Relaxed structures: CuAl2SiN4

One point defect at a time was put into CuAl2SiN4: Al-on-Si antisite; Al-on-Cu antisite. The perfect cell has 32 atoms. Its lattice was held, and the atoms relaxed.

A neutral Al-on-Si antisite in CuAl2SiN4 (P-6m2), 32-atom cell, relaxed in PBEsol (VASP):
{"group": "P-6m2", "cell": {"a": 6.331, "c": 9.117}, "sites": [["Al", "1a", 0, 0, 0], ["Al", "2h", "1/3", "2/3", 0.2772], ["Al", "6n", 0.3336, 0.1668, 0.2803], ["Cu", "1b", 0, 0, 0.5], ["Cu", "3k", 0.0011, 0.5005, 0.5], ["N", "1d", "1/3", "2/3", 0.5], ["N", "1e", "2/3", "1/3", 0], ["N", "2g", 0, 0, 0.2305], ["N", "3j", 0.1739, 0.3477, 0], ["N", "3k", 0.3359, 0.168, 0.5], ["N", "6n", 0.5006, 0.0013, 0.2207], ["Si", "3j", 0.0043, 0.5022, 0]]}

A neutral Al-on-Cu antisite in CuAl2SiN4 (P-6m2), 32-atom cell, relaxed in PBEsol (VASP):
{"group": "P3m1", "cell": {"a": 6.331, "c": 9.117}, "sites": [["Al", "1a", 0, 0, 0.5193], ["Al", "1b", "1/3", "2/3", 0.2825], ["Al", "1b", "1/3", "2/3", 0.7193], ["Al", "3d", 0.3377, 0.1689, 0.7275], ["Al", "3d", 0.3422, 0.1711, 0.2816], ["Cu", "3d", 0.5015, 0.0031, 0.5076], ["N", "1a", 0, 0, 0.236], ["N", "1a", 0, 0, 0.7269], ["N", "1b", "1/3", "2/3", 0.4998], ["N", "1c", "2/3", "1/3", 0.9988], ["N", "3d", 0.0022, 0.5011, 0.2144], ["N", "3d", 0.0025, 0.5012, 0.7841], ["N", "3d", 0.1588, 0.3176, 0.997], ["N", "3d", 0.3247, 0.1624, 0.4918], ["Si", "1a", 0, 0, 0.038], ["Si", "3d", 0.5016, 0.0033, 0.0018]]}
